Relaxed point defects in BiTaO4 (P-1)

Each is one defect in a periodic cell, named by the atoms that it adds and removes. Nearby atoms may have rearranged, and its site needn't be the most stable one. Unless it was free, the lattice is the bulk crystal's, which may come from another functional.

One interstitial Li atom (Bi24LiO96Ta24, charge +1), loosely relaxed in r2SCAN:
145
Lattice="0.4471 -9.3778 7.6374 -11.1942 -1.6857 7.6316 -10.707 -5.9702 -7.583" pbc="T T T"
O -10.318 -7.358 -5.102
Bi -9.601 -5.34 -4.655
O -9.421 -9.401 -3.414
Bi -11.824 -8.3 -2.89
O -13.838 -5.78 -2.723
O -8.242 -5.775 -2.736
O -11.105 -6.283 -2.444
Ta -6.723 -4.659 -2.322
O -12.877 -10.677 -2.033
O -10.127 -11.425 -1.739
O -5.008 -3.797 -1.658
Ta -8.96 -9.898 -1.513
Ta -3.872 -2.305 -1.457
Ta -14.599 -9.979 -1.418
O -13.385 -8.183 -1.279
O -7.801 -8.177 -1.318
O -10.394 -8.562 -1.071
O -15.983 -8.591 -1.039
Bi -9.294 -6.54 -0.862
Bi -14.881 -6.556 -0.844
O -12.795 -5.14 -0.354
O -7.173 -5.147 -0.373
O -12.106 -12.712 -0.294
Li -10.387 -11.6 0.055
O -8.862 -10.331 0.385
O -3.542 -2.526 0.417
O -14.246 -10.188 0.464
Bi -17.733 -8.776 0.937
Bi -6.499 -8.768 0.918
Bi -1.42 -1.128 0.904
Bi -12.188 -8.75 0.951
O -5.435 -6.763 1.106
O -16.632 -6.738 1.131
O -11.039 -6.736 1.122
O -10.578 -14.451 1.171
O -13.173 -14.845 1.419
O -8.028 -7.163 1.387
O -19.231 -7.15 1.368
O -13.639 -7.145 1.412
Ta -12.418 -5.354 1.528
Ta -6.842 -5.369 1.5
Ta -12.024 -13.116 1.61
O -16.446 -11.516 1.72
O -5.706 -3.877 1.702
O -11.299 -3.847 1.684
O -10.847 -11.597 1.829
O -13.739 -12.366 2.142
O -8.106 -12.349 2.123
O -14.147 -4.65 2.138
O -8.554 -4.669 2.121
O -2.977 -4.685 2.09
Ta -20.298 -10.661 2.363
Ta -14.729 -10.671 2.401
Ta -9.112 -10.664 2.438
Ta -9.595 -2.997 2.382
Ta -3.99 -3.017 2.363
O -10.325 -9.056 2.548
O -4.758 -9.045 2.49
O -5.221 -1.397 2.527
O -15.932 -9.039 2.557
O -18.778 -9.551 2.814
O -13.191 -9.581 2.83
O -7.583 -9.583 2.772
O -2.471 -1.9 2.78
Bi -4.023 -7.032 2.943
Bi -14.788 -14.731 3.04
Bi -15.231 -7.011 3.003
Bi -9.599 -7.039 2.975
O -17.119 -13.601 3.483
O -11.56 -13.615 3.511
O -6.394 -5.952 3.451
O -17.618 -5.908 3.462
O -11.998 -5.901 3.462
O -15.05 -11.104 4.246
O -3.873 -11.103 4.229
O -9.912 -3.46 4.213
O -4.293 -3.451 4.211
O -9.405 -11.108 4.267
Bi -17.384 -9.978 4.692
Bi -11.834 -10.013 4.722
Bi -6.242 -10.022 4.74
Bi -6.67 -2.346 4.663
O -18.974 -15.132 4.895
O -13.84 -7.473 4.858
O -8.238 -7.505 4.859
O -2.683 -7.472 4.906
O -16.689 -7.964 5.15
O -16.235 -15.665 5.169
O -11.119 -7.994 5.167
O -5.507 -8.009 5.189
Ta -1.158 -6.384 5.249
Ta -17.443 -14.031 5.329
Ta -12.315 -6.366 5.293
Ta -6.726 -6.371 5.291
Ta -11.872 -14.046 5.365
O -7.763 -4.715 5.533
O -12.891 -12.365 5.585
O -7.291 -12.367 5.59
O -18.436 -12.341 5.584
O -13.355 -4.694 5.554
O -15.727 -13.189 6.008
O -10.153 -13.183 6.023
O -10.609 -5.518 5.99
O -5.023 -5.51 5.98
Ta -9.489 -4.012 6.145
Ta -14.619 -11.672 6.201
Ta -9.027 -11.682 6.215
O -13.411 -9.879 6.306
O -7.808 -9.892 6.34
O -2.238 -9.89 6.293
O -8.265 -2.221 6.259
O -16.009 -10.289 6.59
O -10.409 -10.302 6.59
O -4.831 -10.288 6.572
O -10.867 -2.626 6.552
Bi -19.968 -15.976 6.77
Bi -9.29 -8.26 6.757
Bi -3.764 -8.285 6.761
Bi -14.87 -8.241 6.752
O -12.814 -6.836 7.229
O -7.204 -6.85 7.238
O -17.922 -14.521 7.263
O -9.113 -4.221 8.028
O -14.259 -11.89 8.073
O -8.65 -11.905 8.083
Bi -12.172 -10.479 8.554
Bi -6.593 -10.494 8.559
O -11.053 -8.439 8.721
O -5.454 -8.448 8.724
O -8.052 -8.859 9.007
O -13.653 -8.847 8.974
Ta -17.572 -14.73 9.147
Ta -12.434 -7.058 9.099
Ta -6.845 -7.065 9.112
O -16.441 -13.229 9.331
O -11.31 -5.555 9.287
O -8.573 -6.372 9.728
Ta -14.736 -12.37 10.02
O -10.343 -10.746 10.144
O -7.621 -11.268 10.453
O -13.223 -11.238 10.45
Bi -9.632 -8.726 10.593
O -12.056 -7.631 11.046
Bi -11.861 -11.695 12.333
O -11.133 -9.68 12.755

One interstitial Zn atom (Bi12O48Ta12Zn, charge +2), loosely relaxed in r2SCAN:
73
Lattice="-5.6038 -1.6918 7.6245 -6.0509 7.6861 -0.0129 -5.1166 -5.9762 -7.5901" pbc="T T T"
O -9.049 -0.851 -7.197
O -5.46 -5.086 -6.486
Ta -6.878 -3.743 -6.141
O -8.614 -3.032 -5.559
Ta -9.584 -1.343 -5.275
O -10.783 0.307 -5.152
O -8.067 -0.234 -4.82
Bi -10.064 2.313 -4.637
O -6.484 -4.249 -4.193
O -9.906 -1.777 -3.423
O -4.389 -1.705 -3.446
Bi -12.308 -0.621 -2.908
Bi -6.745 -0.643 -2.912
O -8.71 1.847 -2.767
O -8.24 -5.846 -2.736
O -11.563 1.388 -2.487
O -5.982 1.362 -2.452
Ta -6.733 -4.673 -2.34
Ta -7.18 2.969 -2.33
O -7.779 -3.018 -2.08
O -8.233 4.648 -2.069
O -5.032 -3.806 -1.707
O -5.48 3.888 -1.698
O -10.581 -3.866 -1.646
O -2.785 -0.481 -1.558
Ta -9.516 -2.313 -1.527
Ta -3.893 -2.32 -1.481
O -13.821 -0.524 -1.26
O -8.293 -0.545 -1.288
O -10.89 -0.942 -1.096
O -5.299 -0.937 -0.999
Bi -9.76 1.108 -0.912
Bi -9.267 -6.571 -0.838
Bi -4.282 1.067 -0.582
O -7.225 -5.127 -0.382
O -7.635 2.497 -0.394
O -9.159 -2.533 0.407
O -9.597 5.143 0.383
Bi -12.669 -1.118 0.901
Bi -7.097 -1.132 0.905
Bi -7.403 6.533 0.901
O -5.891 0.896 1.087
O -11.533 0.953 1.055
O -2.974 0.471 1.279
O -14.115 0.503 1.359
O -8.496 0.532 1.408
Ta -12.924 2.311 1.471
Ta -7.282 2.298 1.492
O -6.187 3.838 1.608
O -11.408 -3.849 1.655
O -11.753 3.771 1.718
O -8.662 -4.741 2.066
O -9.009 3.007 2.093
Ta -9.69 -3.108 2.185
Ta -10.024 4.704 2.292
O -5.236 -1.428 2.544
O -10.656 -1.319 2.608
O -8.512 5.811 2.726
O -8.047 -2.072 2.803
Bi -10.174 0.892 2.85
Bi -4.535 0.589 3.058
O -12.553 1.746 3.433
O -6.785 1.762 3.421
O -10.284 4.264 4.193
Zn -9.203 -1.487 4.316
Bi -6.436 -2.49 4.634
O -8.766 0.304 4.743
O -5.987 -0.37 5.069
Ta -7.179 1.276 5.272
O -8.181 2.956 5.524
Ta -9.898 3.639 6.141
O -11.297 5.032 6.546
O -7.654 0.778 7.184

One interstitial Zn atom (Bi12O48Ta12Zn), loosely relaxed in r2SCAN:
73
Lattice="-5.6038 -1.6918 7.6245 -6.0509 7.6861 -0.0129 -5.1166 -5.9762 -7.5901" pbc="T T T"
O -9.193 -0.726 -7.184
O -5.477 -5.21 -6.483
Ta -6.828 -3.853 -6.025
O -8.539 -2.972 -5.593
Ta -9.559 -1.323 -5.254
O -10.76 0.324 -5.014
O -8.041 -0.257 -4.808
Bi -10.125 2.374 -4.564
O -6.516 -4.263 -4.131
O -9.876 -1.814 -3.417
O -4.311 -1.627 -3.356
Bi -6.638 -0.628 -2.951
Bi -12.282 -0.596 -2.943
O -8.647 1.905 -2.859
O -8.294 -5.751 -2.7
O -11.615 1.416 -2.467
O -5.957 1.362 -2.408
Ta -7.143 3.007 -2.382
Ta -6.756 -4.671 -2.234
O -8.216 4.66 -2.153
O -7.727 -2.966 -2.045
O -5.007 -3.789 -1.685
O -5.469 3.876 -1.657
O -10.633 -3.747 -1.608
Ta -3.856 -2.301 -1.454
Ta -9.42 -2.2 -1.472
O -13.888 -0.501 -1.361
O -8.228 -0.503 -1.351
O -2.651 -0.531 -1.319
O -10.792 -0.806 -1.094
O -5.26 -0.927 -1.009
Bi -9.74 1.167 -0.859
Bi -9.286 -6.583 -0.792
Bi -4.192 1.079 -0.833
O -7.215 -5.115 -0.351
O -7.634 2.592 -0.438
Zn -11.734 -3.285 0.029
O -9.132 -2.522 0.429
O -9.536 5.136 0.394
Bi -12.624 -1.125 0.922
Bi -6.992 -1.086 0.908
Bi -7.448 6.465 0.898
O -5.898 0.954 1.076
O -11.288 1.193 1.054
O -8.508 0.572 1.205
O -2.919 0.458 1.362
O -14.295 0.928 1.431
Ta -7.296 2.337 1.424
Ta -12.821 2.337 1.519
O -11.746 3.943 1.618
O -6.188 3.846 1.664
O -11.015 -4.196 1.77
O -8.997 3.033 2.091
Ta -10.065 4.671 2.345
O -8.216 -4.321 2.407
Ta -9.507 -2.944 2.423
O -10.862 -1.389 2.474
O -5.184 -1.341 2.498
O -8.153 -1.602 2.836
O -8.524 5.801 2.799
Bi -10.042 0.607 2.86
Bi -4.494 0.631 3.002
O -12.311 1.714 3.405
O -6.926 1.714 3.378
O -10.384 4.228 4.177
Bi -6.724 -2.333 4.669
O -8.75 0.192 4.931
O -5.992 -0.306 5.071
Ta -7.236 1.247 5.184
O -8.258 2.933 5.523
Ta -9.96 3.695 6.128
O -11.384 5.072 6.483
O -7.52 0.861 7.262

One interstitial Zn atom (Bi12O48Ta12Zn, charge +1, atomic moments summing to 0.8 μB), loosely relaxed in r2SCAN:
73
Lattice="-5.6038 -1.6918 7.6245 -6.0509 7.6861 -0.0129 -5.1166 -5.9762 -7.5901" pbc="T T T"
O -9.071 -0.844 -7.212
O -5.468 -5.106 -6.481
Ta -6.887 -3.748 -6.088
O -8.578 -2.991 -5.51
Ta -9.556 -1.283 -5.324
O -10.751 0.32 -5.109
O -8.017 -0.207 -4.848
Bi -10.064 2.339 -4.662
O -6.414 -4.169 -4.154
O -9.842 -1.716 -3.433
O -4.246 -1.716 -3.367
Bi -12.244 -0.622 -2.995
Bi -6.674 -0.611 -2.971
O -8.229 -5.751 -2.753
O -8.707 1.905 -2.779
O -11.559 1.407 -2.537
O -5.984 1.371 -2.476
Ta -6.718 -4.639 -2.314
Ta -7.178 3.02 -2.347
O -8.203 4.683 -2.063
O -7.737 -2.981 -2.02
O -10.7 -3.633 -1.673
O -5.457 3.79 -1.65
O -4.985 -3.822 -1.637
Ta -9.442 -2.117 -1.554
Ta -3.871 -2.316 -1.401
O -13.748 -0.682 -1.36
O -8.262 -0.451 -1.354
O -2.659 -0.536 -1.239
O -5.263 -0.928 -1.056
O -10.841 -0.81 -1.078
Bi -9.221 -6.649 -0.912
Bi -4.185 1.104 -0.888
Bi -9.784 1.212 -0.899
O -7.14 -5.195 -0.389
O -7.677 2.554 -0.392
Zn -10.119 -4.369 0.095
O -9.212 -2.545 0.384
O -9.574 5.12 0.441
Bi -12.602 -1.074 0.879
Bi -6.969 -1.078 0.886
Bi -7.477 6.554 0.877
O -11.472 0.943 1.13
O -5.901 0.938 1.051
O -14.081 0.527 1.361
O -8.502 0.535 1.363
O -2.93 0.517 1.368
Ta -12.883 2.324 1.491
Ta -7.304 2.315 1.467
O -11.256 -3.907 1.663
O -11.755 3.821 1.666
O -6.171 3.818 1.68
O -8.572 -4.622 2.057
O -9.007 3.022 2.15
Ta -10.065 4.684 2.378
Ta -9.544 -2.906 2.472
O -5.211 -1.364 2.453
O -10.783 -1.359 2.555
O -8.014 -1.873 2.761
O -8.557 5.799 2.828
Bi -4.525 0.637 2.975
Bi -10.06 0.691 2.952
O -6.843 1.685 3.4
O -12.495 1.785 3.443
O -10.45 4.256 4.218
Bi -6.699 -2.339 4.772
O -8.673 0.066 4.821
O -5.926 -0.316 5.158
Ta -7.223 1.26 5.228
O -8.353 2.82 5.385
Ta -9.963 3.638 6.114
O -11.421 4.929 6.572
O -7.609 0.845 7.226

One interstitial Cl atom (Bi12ClO48Ta12, charge -1), loosely relaxed in r2SCAN:
73
Lattice="-5.6038 -1.6918 7.6245 -6.0509 7.6861 -0.0129 -5.1166 -5.9762 -7.5901" pbc="T T T"
O -9.135 -0.675 -7.141
O -5.498 -5.043 -6.516
Ta -6.992 -3.551 -6.027
Ta -9.476 -1.487 -5.356
O -7.515 -1.837 -5.113
O -10.896 0.329 -5.061
Bi -10.225 2.442 -4.742
Cl -8.217 0.593 -4.5
O -6.481 -4.226 -4.174
O -9.856 -1.736 -3.455
O -4.308 -1.72 -3.409
Bi -12.155 -0.548 -3.126
Bi -6.547 -0.745 -2.859
O -8.259 -5.688 -2.698
O -8.822 2.28 -2.569
O -11.553 1.451 -2.496
O -5.993 1.434 -2.439
Ta -6.72 -4.642 -2.279
Ta -7.138 3.081 -2.304
O -7.708 -2.906 -2.058
O -8.1 4.835 -2.047
O -4.999 -3.724 -1.677
O -10.583 -3.739 -1.627
O -5.444 3.968 -1.577
Ta -3.824 -2.258 -1.457
Ta -9.457 -2.226 -1.479
O -8.291 -0.438 -1.366
O -2.705 -0.423 -1.381
O -13.809 -0.398 -1.325
O -10.876 -0.876 -1.076
O -5.237 -0.902 -1.015
Bi -9.335 -6.467 -0.808
Bi -9.677 1.208 -0.826
Bi -4.152 1.197 -0.81
O -7.149 -5.019 -0.36
O -7.582 2.575 -0.339
O -9.097 -2.468 0.414
O -9.558 5.157 0.407
Bi -12.61 -0.955 0.564
Bi -7.055 -1.116 0.946
Bi -7.417 6.606 0.888
O -11.509 0.919 1.065
O -14.184 0.717 1.181
O -5.97 0.877 1.154
O -8.539 0.542 1.344
O -2.881 0.507 1.361
O -10.937 -4.166 1.547
Ta -12.862 2.34 1.51
Ta -7.303 2.314 1.538
O -11.69 3.821 1.648
O -3.957 2.634 1.675
O -6.202 3.844 1.738
O -9.021 3.022 2.122
O -8.355 -4.537 2.287
Ta -9.627 -3.021 2.322
Ta -10.04 4.698 2.331
O -10.835 -1.455 2.492
O -5.223 -1.404 2.496
O -8.095 -1.777 2.827
O -8.539 5.849 2.783
Bi -4.508 0.64 2.931
Bi -10.119 0.54 2.979
O -12.39 1.747 3.448
O -6.887 1.812 3.482
O -10.321 4.26 4.205
Bi -6.758 -2.272 4.649
O -8.779 0.343 4.912
O -6.06 -0.255 5.144
Ta -7.203 1.381 5.33
O -8.187 3.08 5.629
Ta -9.943 3.79 6.114
O -11.303 5.174 6.528
O -7.686 0.913 7.27

One interstitial Cl atom (Bi12ClO48Ta12, atomic moments summing to 0.9 μB), loosely relaxed in r2SCAN:
73
Lattice="-5.6038 -1.6918 7.6245 -6.0509 7.6861 -0.0129 -5.1166 -5.9762 -7.5901" pbc="T T T"
O -9.144 -0.685 -7.141
O -5.483 -5.034 -6.525
Ta -6.926 -3.596 -6.07
Ta -9.634 -1.373 -5.343
O -7.664 -1.922 -5.111
O -10.892 0.339 -5.085
Bi -10.2 2.454 -4.729
Cl -8.181 0.551 -4.512
O -6.435 -4.219 -4.175
O -9.903 -1.7 -3.441
O -4.278 -1.71 -3.401
Bi -12.21 -0.544 -3.073
Bi -6.542 -0.746 -2.801
O -8.234 -5.707 -2.71
O -8.813 2.263 -2.602
O -11.537 1.451 -2.498
O -5.987 1.414 -2.437
Ta -6.708 -4.632 -2.285
Ta -7.135 3.077 -2.31
O -7.72 -2.916 -2.072
O -8.087 4.823 -2.04
O -4.987 -3.726 -1.679
O -10.585 -3.739 -1.627
O -5.432 3.941 -1.584
Ta -3.808 -2.266 -1.462
Ta -9.462 -2.227 -1.475
O -8.285 -0.442 -1.368
O -2.695 -0.427 -1.365
O -13.808 -0.403 -1.325
O -10.878 -0.869 -1.067
O -5.234 -0.904 -1.012
Bi -9.688 1.215 -0.852
Bi -9.317 -6.468 -0.808
Bi -4.155 1.193 -0.849
O -7.143 -5.028 -0.369
O -7.591 2.567 -0.352
O -9.086 -2.469 0.413
O -9.558 5.162 0.408
Bi -12.592 -0.95 0.564
Bi -7.459 6.607 0.873
Bi -7.036 -1.117 0.954
O -11.503 0.927 1.061
O -14.167 0.698 1.178
O -5.929 0.912 1.152
O -8.513 0.544 1.356
O -2.882 0.527 1.367
Ta -12.868 2.342 1.504
Ta -7.315 2.286 1.52
O -10.985 -4.111 1.563
O -11.713 3.835 1.65
O -6.231 3.864 1.697
O -3.893 2.698 1.822
O -9.03 3.013 2.117
O -8.401 -4.579 2.261
Ta -9.606 -3.002 2.334
Ta -10.043 4.684 2.332
O -10.829 -1.451 2.485
O -5.231 -1.408 2.512
O -8.081 -1.796 2.817
O -8.551 5.848 2.776
Bi -10.128 0.553 2.972
Bi -4.497 0.609 2.978
O -12.387 1.745 3.444
O -6.877 1.832 3.472
O -10.327 4.256 4.208
Bi -6.73 -2.268 4.659
O -8.765 0.335 4.897
O -6.044 -0.245 5.137
Ta -7.197 1.39 5.309
O -8.188 3.08 5.627
Ta -9.949 3.775 6.116
O -11.301 5.169 6.527
O -7.694 0.916 7.264

One interstitial Cl atom (Bi24ClO96Ta24, charge +1), relaxed in r2SCAN:
145
Lattice="0.4471 -9.3778 7.6374 -11.1942 -1.6857 7.6316 -10.707 -5.9702 -7.583" pbc="T T T"
O -10.306 -7.358 -5.229
Bi -9.757 -5.193 -4.823
O -9.426 -9.426 -3.443
Bi -11.807 -8.303 -2.886
O -13.827 -5.778 -2.76
O -8.325 -5.52 -2.526
O -11.086 -6.294 -2.443
Ta -6.591 -4.555 -2.228
O -12.862 -10.638 -2.033
O -10.134 -11.461 -1.636
O -4.937 -3.778 -1.565
Ta -14.593 -9.962 -1.421
Ta -9.003 -9.965 -1.439
Ta -3.825 -2.22 -1.446
O -13.384 -8.168 -1.295
O -7.772 -8.196 -1.199
O -15.987 -8.58 -1.038
O -10.372 -8.586 -1.046
Bi -14.847 -6.531 -0.876
Bi -9.283 -6.579 -0.69
O -12.356 -12.765 -0.356
O -12.794 -5.151 -0.392
O -7.156 -5.072 -0.313
O -8.678 -10.236 0.44
O -3.507 -2.482 0.432
O -14.237 -10.178 0.465
Bi -17.745 -8.748 0.76
Bi -6.591 -8.787 0.934
Bi -1.444 -1.122 0.89
Bi -12.183 -8.797 0.95
O -10.594 -14.372 1.057
O -5.469 -6.757 1.12
O -16.66 -6.743 1.119
O -11.045 -6.749 1.114
O -19.259 -7.132 1.271
O -13.168 -14.813 1.421
O -13.648 -7.16 1.366
O -8.071 -7.149 1.408
Ta -12.04 -12.999 1.504
Ta -12.438 -5.366 1.494
Ta -6.82 -5.353 1.536
O -16.424 -11.544 1.699
O -10.878 -11.528 1.747
O -11.31 -3.861 1.666
O -5.71 -3.838 1.737
O -8.143 -12.391 2.111
O -14.17 -4.691 2.106
O -8.571 -4.679 2.139
O -3.014 -4.7 2.075
O -13.723 -12.323 2.168
Ta -20.444 -10.777 2.299
Ta -9.592 -3.012 2.344
Ta -9.145 -10.677 2.382
Ta -14.765 -10.628 2.401
Ta -3.982 -3.002 2.369
O -10.335 -9.054 2.549
O -4.737 -9.081 2.528
O -15.945 -9.035 2.515
O -5.195 -1.372 2.522
O -18.707 -9.808 2.6
O -7.617 -9.592 2.819
O -13.204 -9.549 2.833
O -2.439 -1.911 2.785
Bi -14.752 -14.696 3.009
Bi -4.071 -7.057 2.99
Bi -15.223 -7.026 2.958
Bi -9.647 -7.031 3.033
O -11.531 -13.636 3.449
O -12.044 -5.928 3.44
O -17.17 -13.548 3.483
O -17.605 -5.903 3.516
O -6.381 -5.921 3.47
Cl -19.11 -8.511 3.848
O -9.415 -11.158 4.227
O -3.845 -11.159 4.231
O -9.943 -3.438 4.187
O -4.282 -3.429 4.217
O -15.051 -11.069 4.262
Bi -6.676 -2.328 4.622
Bi -11.832 -10.011 4.703
Bi -6.255 -10.009 4.714
O -18.967 -15.115 4.892
Bi -17.273 -10.139 4.898
O -8.25 -7.468 4.858
O -13.885 -7.448 4.872
O -2.674 -7.449 4.859
O -11.129 -7.987 5.136
O -5.51 -7.978 5.139
O -16.249 -15.652 5.162
Ta -11.818 -14.078 5.309
Ta -17.439 -14.029 5.328
O -16.724 -7.971 5.3
Ta -12.342 -6.357 5.287
Ta -6.732 -6.347 5.313
Ta -1.137 -6.348 5.268
O -12.86 -12.383 5.543
O -7.754 -4.68 5.518
O -18.44 -12.314 5.601
O -7.221 -12.294 5.648
O -13.312 -4.659 5.582
O -10.615 -5.52 5.919
O -15.706 -13.177 5.962
O -10.159 -13.162 6.013
O -5.014 -5.497 5.99
Ta -9.504 -4.005 6.121
Ta -14.543 -11.708 6.207
Ta -9.025 -11.665 6.175
O -8.253 -2.209 6.25
O -13.417 -9.893 6.291
O -7.822 -9.854 6.307
O -2.231 -9.849 6.274
O -10.856 -2.602 6.538
O -10.398 -10.284 6.565
O -4.816 -10.271 6.56
O -15.99 -10.335 6.654
Bi -3.736 -8.22 6.723
Bi -19.994 -15.919 6.778
Bi -14.882 -8.236 6.765
Bi -9.295 -8.24 6.761
O -12.818 -6.876 7.225
O -7.202 -6.848 7.229
O -17.905 -14.47 7.271
O -9.168 -4.289 7.97
O -14.227 -11.942 8.067
O -8.674 -11.888 8.065
Bi -6.583 -10.496 8.533
Bi -12.14 -10.517 8.571
O -11.061 -8.466 8.733
O -5.479 -8.452 8.728
O -13.646 -8.888 9.022
O -8.056 -8.881 8.987
Ta -17.581 -14.741 9.15
Ta -12.502 -7.141 9.103
Ta -6.852 -7.071 9.118
O -11.391 -5.581 9.223
O -16.45 -13.246 9.347
O -8.655 -6.441 9.644
Ta -14.741 -12.389 10.026
O -10.368 -10.758 10.155
O -13.203 -11.289 10.435
O -7.627 -11.268 10.436
Bi -9.623 -8.728 10.58
O -12.033 -7.577 11.063
Bi -11.807 -11.68 12.305
O -11.141 -9.656 12.765

One interstitial Cu atom (Bi12CuO48Ta12, charge +1), loosely relaxed in r2SCAN:
73
Lattice="-5.6038 -1.6918 7.6245 -6.0509 7.6861 -0.0129 -5.1166 -5.9762 -7.5901" pbc="T T T"
O -9.057 -0.843 -7.183
O -5.43 -5.107 -6.506
Ta -6.865 -3.801 -6.081
O -5.667 -2.28 -5.771
O -8.56 -3.015 -5.488
Ta -9.537 -1.316 -5.28
O -10.742 0.311 -5.096
O -8.003 -0.222 -4.828
Bi -10.05 2.33 -4.64
O -6.428 -4.3 -4.15
O -9.837 -1.729 -3.409
O -4.212 -1.719 -3.368
Bi -6.599 -0.641 -2.998
Bi -12.23 -0.662 -2.919
O -8.682 1.914 -2.786
O -8.221 -5.814 -2.717
O -11.522 1.362 -2.475
O -5.947 1.364 -2.495
Ta -7.142 3.004 -2.353
Ta -6.682 -4.704 -2.297
O -7.673 -3.011 -2.054
O -8.161 4.669 -2.057
O -10.544 -3.768 -1.769
O -4.959 -3.844 -1.649
O -5.425 3.827 -1.645
Ta -9.352 -2.191 -1.526
Ta -3.848 -2.328 -1.419
O -8.223 -0.492 -1.399
O -13.8 -0.543 -1.302
O -2.644 -0.536 -1.293
O -10.814 -0.91 -1.056
O -5.251 -0.967 -1.048
Bi -9.715 1.143 -0.893
Bi -4.147 1.092 -0.884
Bi -9.223 -6.614 -0.846
O -7.17 -5.176 -0.368
O -7.621 2.512 -0.407
Cu -10.738 -3.875 0.079
O -9.084 -2.5 0.421
O -9.537 5.127 0.433
Bi -12.605 -1.083 0.903
Bi -6.922 -1.105 0.914
Bi -7.446 6.505 0.917
O -11.464 0.93 1.096
O -5.86 0.921 1.099
O -8.464 0.503 1.336
O -14.068 0.527 1.389
O -2.898 0.461 1.404
Ta -12.848 2.319 1.499
Ta -7.271 2.294 1.46
O -11.723 3.822 1.665
O -6.153 3.807 1.676
O -8.513 -4.644 2.117
O -8.994 2.985 2.098
Ta -9.48 -2.955 2.44
Ta -10.018 4.656 2.373
O -10.757 -1.399 2.521
O -5.163 -1.389 2.508
O -7.983 -1.872 2.824
O -8.485 5.752 2.803
Bi -10.043 0.649 2.918
Bi -4.48 0.621 3.013
O -6.882 1.697 3.418
O -12.425 1.772 3.441
O -10.326 4.204 4.214
Bi -6.668 -2.375 4.758
O -8.71 0.157 4.832
O -5.96 -0.337 5.172
Ta -7.206 1.252 5.234
O -8.182 2.937 5.551
Ta -9.911 3.642 6.141
O -11.298 5.019 6.556
O -7.71 0.769 7.233

One interstitial Cu atom (Bi12CuO48Ta12, charge +3), loosely relaxed in r2SCAN:
73
Lattice="-5.6038 -1.6918 7.6245 -6.0509 7.6861 -0.0129 -5.1166 -5.9762 -7.5901" pbc="T T T"
O -9.117 -0.815 -7.172
O -5.464 -5.04 -6.531
Ta -6.841 -3.627 -6.104
O -8.495 -2.858 -5.448
Ta -9.611 -1.243 -5.249
O -10.783 0.382 -5.072
O -8.006 -0.146 -4.68
Bi -10.325 2.467 -4.55
Cu -7.453 1.582 -4.395
O -6.479 -4.294 -4.196
O -4.201 -1.759 -3.445
O -9.959 -1.727 -3.403
Bi -12.289 -0.601 -3.009
Bi -6.673 -0.952 -2.891
O -6.329 1.299 -2.878
O -8.253 -5.857 -2.712
O -8.827 2.138 -2.695
O -11.534 1.407 -2.515
Ta -6.756 -4.72 -2.29
O -7.793 -3.045 -2.132
Ta -7.201 3.109 -2.114
O -8.136 4.762 -2.047
O -5.065 -3.739 -1.715
O -5.411 3.827 -1.726
O -10.6 -3.85 -1.585
Ta -9.49 -2.326 -1.478
Ta -3.893 -2.281 -1.46
O -8.269 -0.549 -1.393
O -2.644 -0.505 -1.322
O -13.804 -0.508 -1.239
O -10.885 -0.927 -1.065
O -5.262 -0.894 -1.116
Bi -9.387 -6.567 -0.902
Bi -9.711 1.104 -0.88
Bi -4.036 1.106 -0.799
O -7.182 -5.148 -0.389
O -7.567 2.49 -0.366
O -9.073 -2.529 0.382
O -9.611 5.141 0.389
Bi -12.414 -1.151 0.606
Bi -7.478 6.599 0.835
Bi -7 -1.115 0.903
O -11.5 0.908 0.999
O -5.844 0.941 1.116
O -2.976 0.553 1.243
O -8.434 0.536 1.357
Ta -12.863 2.319 1.449
Ta -7.223 2.294 1.593
O -11.272 -3.87 1.671
O -13.944 0.409 1.685
O -6.144 3.854 1.686
O -11.731 3.764 1.772
O -8.546 -4.709 2.041
O -8.951 3.038 2.1
Ta -9.545 -3.006 2.33
O -10.704 -1.376 2.371
Ta -10.013 4.683 2.361
O -5.213 -1.397 2.52
O -8.527 5.867 2.742
O -8.017 -1.893 2.759
Bi -9.989 0.607 2.94
Bi -4.467 0.599 2.946
O -12.493 1.639 3.432
O -6.819 1.763 3.456
O -10.269 4.275 4.217
Bi -6.695 -2.324 4.635
O -8.69 0.199 4.809
O -5.971 -0.325 5.172
Ta -7.198 1.324 5.309
O -8.176 2.999 5.563
Ta -9.916 3.699 6.159
O -11.325 5.053 6.517
O -7.735 0.825 7.213
